Relaxed structures: Cmcm BaCu4S3(010) on Fd-3m Si(100)

2 cells of BaCu4S3(010) on 5 of Si(100), with [100] along [011]; the film is strained by −2.2% and −4.8% in the plane and +5.3% along its normal. The learned potential PET-MAD placed the film on the substrate, for up to three pairs of terminations. DFT then relaxed up to 6 Å on each side of the interface, with the rest of the substrate held and the rest of the film rigid, and the same atoms of each slab alone.

The interface (16 Ba, 64 Cu, 10 H, 48 S and 85 Si atoms), relaxed in r2SCAN+rVV10:
223
Lattice="3.8403 0 0 0 19.2015 0 0 0 69.12" pbc="T T F"
H 1.923 1.659 7.038
H 1.923 5.5 7.038
H 1.923 9.34 7.038
H 1.923 13.18 7.038
H 1.923 17.021 7.038
H 1.915 3.691 8.188
H 1.915 7.531 8.188
H 1.915 11.371 8.188
H 1.915 15.211 8.188
H 1.915 19.052 8.188
Si 1.92 2.223 8.412
Si 1.92 6.063 8.412
Si 1.92 9.904 8.412
Si 1.92 13.744 8.412
Si 1.92 17.584 8.412
Si 3.839 1.895 9.703
Si 3.839 5.736 9.703
Si 3.839 9.576 9.703
Si 3.839 13.416 9.703
Si 3.839 17.257 9.703
Si 0 3.818 11.06
Si 0 7.658 11.06
Si 0 11.498 11.06
Si 0 15.339 11.06
Si 0 19.179 11.06
Si 1.92 0.002 12.416
Si 1.92 3.842 12.416
Si 1.92 7.683 12.416
Si 1.92 11.523 12.416
Si 1.92 15.363 12.416
Si 1.92 1.92 13.771
Si 1.92 5.76 13.771
Si 1.92 9.601 13.771
Si 1.92 13.441 13.771
Si 1.92 17.281 13.771
Si 0 1.92 15.128
Si 0 5.76 15.128
Si 0 9.601 15.128
Si 0 13.441 15.128
Si 0 17.281 15.128
Si 0 0 16.486
Si 0 3.84 16.486
Si 0 7.681 16.486
Si 0 11.521 16.486
Si 0 15.361 16.486
Si 1.92 0 17.844
Si 1.92 3.84 17.844
Si 1.92 7.681 17.844
Si 1.92 11.521 17.844
Si 1.92 15.361 17.844
Si 1.92 1.92 19.201
Si 1.92 5.76 19.201
Si 1.92 9.601 19.201
Si 1.92 13.441 19.201
Si 1.92 17.281 19.201
Si 0 1.92 20.559
Si 0 5.76 20.559
Si 0 9.601 20.559
Si 0 13.441 20.559
Si 0 17.281 20.559
Si 0 0 21.917
Si 0 3.84 21.917
Si 0 7.681 21.917
Si 0 11.521 21.917
Si 0 15.361 21.917
Si 1.92 0 23.275
Si 1.92 3.84 23.275
Si 1.92 7.681 23.275
Si 1.92 11.521 23.275
Si 1.92 15.361 23.275
Si 1.92 1.92 24.632
Si 1.92 5.76 24.632
Si 1.92 9.601 24.632
Si 1.92 13.441 24.632
Si 1.92 17.281 24.632
Si 0 1.925 26
Si 0.001 5.746 26.001
Si 0.001 9.61 26.002
Si 0 13.44 26.001
Si 0 17.276 26.01
Si 0.006 7.68 27.331
Si 0.001 0.013 27.361
Si 0.019 3.828 27.39
Si 0.018 11.53 27.383
Si 0.007 15.345 27.369
Si 1.926 7.636 28.686
Si 1.909 19.167 28.748
Si 1.929 3.868 28.79
Si 1.929 11.516 28.784
Si 1.917 15.371 28.755
Si 2.566 1.901 29.913
Si 2.014 9.556 30.042
Si 2.576 13.454 29.968
Si 2.013 5.78 30.131
Si 1.942 17.271 30.12
Ba 0.084 7.716 32.366
Ba 3.77 17.338 32.956
S 2.074 9.904 33.639
S 1.838 0.308 33.957
S 1.832 15.18 33.988
S 1.897 5.908 34.1
Cu 0.192 10.75 34.406
Cu 3.813 4.972 34.714
Cu 3.754 1.111 34.753
Cu 3.748 14.382 34.778
Cu 2.622 8.939 35.518
S 3.755 3.045 35.802
S 3.77 12.429 35.808
Cu 1.858 16.145 36.027
Cu 1.726 18.589 36.01
Cu 1.421 6.851 36.069
Cu 1.855 4.349 36.342
Cu 1.846 11.188 36.393
Cu 1.819 13.685 36.444
Cu 1.831 1.843 36.472
S 3.732 17.343 36.897
S 3.512 7.743 37.136
Cu 3.706 0.342 37.638
Cu 3.714 15.139 37.648
Cu 3.721 5.507 37.694
Cu 3.724 9.944 37.714
S 1.788 1.08 38.588
S 1.788 4.779 38.588
S 1.788 10.681 38.588
S 1.788 14.38 38.588
Ba 1.789 7.73 39.894
Ba 1.789 17.331 39.894
Ba 3.708 2.929 40.248
Ba 3.708 12.53 40.248
S 3.707 5.881 41.553
S 3.71 9.579 41.556
S 3.707 15.481 41.553
S 3.71 19.18 41.556
Cu 1.79 0.714 42.454
Cu 1.787 5.146 42.452
Cu 1.79 10.315 42.454
Cu 1.787 14.746 42.452
S 1.788 2.93 43.008
S 1.788 12.531 43.008
Cu 3.708 6.544 43.723
Cu 3.71 8.913 43.721
Cu 3.708 16.145 43.723
Cu 3.71 18.514 43.721
Cu 3.706 1.744 43.936
Cu 3.71 4.113 43.939
Cu 3.706 11.345 43.936
Cu 3.71 13.713 43.939
S 1.788 7.729 44.654
S 1.788 17.33 44.654
Cu 1.788 0.35 45.204
Cu 1.789 5.508 45.203
Cu 1.788 9.95 45.204
Cu 1.789 15.109 45.203
S 3.709 1.08 46.105
S 3.708 4.779 46.105
S 3.709 10.681 46.105
S 3.708 14.38 46.105
Ba 3.709 7.73 47.411
Ba 3.709 17.331 47.411
Ba 1.788 2.929 47.765
Ba 1.788 12.53 47.765
S 1.787 5.881 49.07
S 1.79 9.579 49.073
S 1.787 15.481 49.07
S 1.79 19.18 49.073
Cu 3.71 0.714 49.971
Cu 3.707 5.146 49.969
Cu 3.71 10.315 49.971
Cu 3.707 14.746 49.969
S 3.708 2.93 50.525
S 3.708 12.531 50.525
Cu 1.787 6.544 51.24
Cu 1.79 8.913 51.238
Cu 1.787 16.145 51.24
Cu 1.79 18.514 51.238
Cu 1.786 1.744 51.453
Cu 1.79 4.113 51.456
Cu 1.786 11.345 51.453
Cu 1.79 13.713 51.456
S 3.708 7.729 52.171
S 3.708 17.33 52.171
Cu 3.708 0.35 52.721
Cu 3.709 5.508 52.72
Cu 3.708 9.95 52.721
Cu 3.709 15.109 52.72
S 1.788 1.08 53.622
S 1.788 4.779 53.622
S 1.788 10.681 53.622
S 1.788 14.38 53.622
Ba 1.789 7.73 54.928
Ba 1.789 17.331 54.928
Ba 3.708 2.929 55.282
Ba 3.708 12.53 55.282
S 3.707 5.881 56.587
S 3.71 9.579 56.59
S 3.707 15.481 56.587
S 3.71 19.18 56.59
Cu 1.789 0.749 57.589
Cu 1.786 5.107 57.585
Cu 1.789 10.35 57.589
Cu 1.786 14.708 57.585
S 1.792 2.93 58.388
S 1.792 12.53 58.388
Cu 3.709 6.52 58.719
Cu 3.71 8.936 58.72
Cu 3.709 16.12 58.719
Cu 3.71 18.537 58.72
Cu 3.71 1.715 59.263
Cu 3.708 4.14 59.267
S 1.789 7.728 59.312
Cu 3.71 11.316 59.263
Cu 3.708 13.741 59.267
S 1.789 17.329 59.312
Cu 1.788 0.044 60.415
Cu 1.789 5.81 60.412
Cu 1.788 9.645 60.415
Cu 1.789 15.411 60.412
S 3.71 0.759 61.337
S 3.711 5.101 61.336
S 3.71 10.36 61.337
S 3.711 14.701 61.336
Ba 1.79 2.932 62.031
Ba 1.79 12.533 62.031

The strained slab of Cmcm BaCu4S3(010) alone (16 Ba, 64 Cu and 48 S atoms), relaxed in r2SCAN+rVV10:
128
Lattice="3.8403 0 0 0 19.2015 0 0 0 43.2" pbc="T T F"
Ba 3.702 7.744 7.26
Ba 3.702 17.344 7.262
S 1.782 5.533 7.85
S 1.782 0.352 7.855
S 1.781 9.953 7.853
S 1.781 15.134 7.851
Cu 3.702 1.07 8.757
Cu 3.702 4.817 8.755
Cu 3.702 10.67 8.756
Cu 3.701 14.418 8.757
S 3.702 2.944 9.927
Cu 1.779 6.521 9.926
Cu 1.787 8.964 9.928
S 3.701 12.544 9.927
Cu 1.783 16.121 9.928
Cu 1.776 18.565 9.93
Cu 1.782 1.73 10.462
Cu 1.782 4.156 10.464
Cu 1.781 11.33 10.462
Cu 1.781 13.756 10.464
S 3.703 7.744 10.75
S 3.7 17.344 10.752
Cu 3.701 0.314 11.617
Cu 3.701 5.573 11.617
Cu 3.701 9.915 11.617
Cu 3.701 15.174 11.617
S 1.781 1.095 12.6
S 1.78 4.794 12.6
S 1.781 10.696 12.6
S 1.78 14.395 12.6
Ba 1.782 7.745 13.906
Ba 1.782 17.346 13.906
Ba 3.7 2.944 14.26
Ba 3.7 12.545 14.26
S 3.7 5.895 15.565
S 3.702 9.594 15.568
S 3.7 15.496 15.565
S 3.702 19.195 15.568
Cu 1.782 0.729 16.466
Cu 1.779 5.16 16.464
Cu 1.782 10.33 16.466
Cu 1.779 14.761 16.464
S 1.78 2.945 17.02
S 1.78 12.546 17.02
Cu 3.7 6.559 17.735
Cu 3.702 8.928 17.733
Cu 3.7 16.16 17.735
Cu 3.702 18.529 17.733
Cu 3.699 1.759 17.948
Cu 3.699 11.36 17.948
Cu 3.702 4.128 17.951
Cu 3.702 13.728 17.951
S 1.78 7.744 18.666
S 1.78 17.345 18.666
Cu 1.78 0.364 19.216
Cu 1.781 5.523 19.215
Cu 1.78 9.965 19.216
Cu 1.781 15.123 19.215
S 3.701 1.095 20.117
S 3.7 4.794 20.117
S 3.701 10.696 20.117
S 3.7 14.395 20.117
Ba 3.702 7.745 21.423
Ba 3.702 17.346 21.423
Ba 1.78 2.944 21.777
Ba 1.78 12.545 21.777
S 1.78 5.895 23.082
S 1.782 9.594 23.085
S 1.78 15.496 23.082
S 1.782 19.195 23.085
Cu 3.703 0.729 23.983
Cu 3.699 5.16 23.981
Cu 3.703 10.33 23.983
Cu 3.699 14.761 23.981
S 3.7 2.945 24.537
S 3.7 12.546 24.537
Cu 1.782 8.928 25.25
Cu 1.782 18.529 25.25
Cu 1.78 6.559 25.252
Cu 1.78 16.16 25.252
Cu 1.779 1.759 25.465
Cu 1.782 4.128 25.468
Cu 1.779 11.36 25.465
Cu 1.782 13.728 25.468
S 3.701 7.744 26.183
S 3.701 17.345 26.183
Cu 3.701 0.364 26.734
Cu 3.701 5.523 26.732
Cu 3.701 9.965 26.734
Cu 3.701 15.123 26.732
S 1.781 1.095 27.634
S 1.78 4.794 27.634
S 1.781 10.696 27.634
S 1.78 14.395 27.634
Ba 1.782 7.745 28.94
Ba 1.782 17.346 28.94
Ba 3.7 2.944 29.294
Ba 3.7 12.545 29.294
S 3.7 5.895 30.599
S 3.702 9.594 30.602
S 3.7 15.496 30.599
S 3.702 19.195 30.602
Cu 1.781 0.764 31.601
Cu 1.778 5.122 31.597
Cu 1.781 10.365 31.601
Cu 1.778 14.723 31.597
S 1.784 2.944 32.4
S 1.784 12.545 32.4
Cu 3.701 6.534 32.731
Cu 3.702 8.951 32.732
Cu 3.701 16.135 32.731
Cu 3.702 18.552 32.732
Cu 3.702 1.73 33.275
Cu 3.7 4.155 33.279
S 1.782 7.743 33.324
Cu 3.702 11.331 33.275
Cu 3.7 13.755 33.279
S 1.782 17.344 33.324
Cu 1.781 0.059 34.427
Cu 1.782 5.825 34.424
Cu 1.781 9.66 34.427
Cu 1.782 15.426 34.424
S 3.703 0.774 35.349
S 3.704 5.115 35.348
S 3.703 10.374 35.349
S 3.704 14.716 35.348
Ba 1.782 2.947 36.043
Ba 1.782 12.548 36.043
